Relaxed surfaces of AgTaO3 (R-3)

Miller indices refer to the conventional cell with roughly a = 5.3 Å, c = 16.4 Å. A slab's termination, or an adsorbate's site, needn't be the most stable one. Unless it was free, the lattice is the bulk crystal's, which may come from another functional.

A (0001) slab (4 Ag, 12 O and 4 Ta atoms), relaxed in RPBE:
20
Lattice="5.4411 0 0 -2.7206 4.7122 0 0 0 25.4917" pbc="T T F"
Ag 0 0 7.8
O 2.147 0.023 8.734
O 4.348 1.847 8.734
O 1.667 2.841 8.734
Ta 0 3.141 9.712
Ta 2.721 1.571 9.995
O 1.046 1.86 10.978
O -1.633 2.876 10.978
O 0.587 4.688 10.978
Ag 0 0 12.263
Ag 0 3.141 13.229
O 1.633 0.265 14.513
O 4.395 1.281 14.513
O 2.134 3.166 14.513
Ta 2.721 1.571 15.496
Ta 0 0 15.78
O 3.774 0.3 16.758
O 1.094 1.294 16.758
O 3.294 3.118 16.758
Ag 0 3.141 17.692

A (0001) slab with CO added as an adsorbate (4 Ag, 1 C, 13 O and 4 Ta atoms), relaxed in RPBE with the first 14 atoms held:
22
Lattice="5.4411 0 0 -2.7206 4.7122 0 0 0 25.4917" pbc="T T F"
Ag 0 0 6.55
O 2.147 0.023 7.484
O 4.348 1.847 7.484
O 1.667 2.841 7.484
Ta 0 3.141 8.462
Ta 2.721 1.571 8.745
O 1.046 1.86 9.728
O -1.633 2.876 9.728
O 0.587 4.688 9.728
Ag 0 0 11.013
Ag 0 3.141 11.979
O 1.633 0.265 13.263
O 4.395 1.281 13.263
O 2.134 3.166 13.263
Ta 2.72 1.57 14.235
Ta 5.44 0 14.535
O 3.738 0.227 15.476
O 1.046 1.36 15.477
O 3.374 3.125 15.477
Ag -0.01 3.14 16.712
C -0.007 3.146 18.736
O -0.02 3.155 19.882
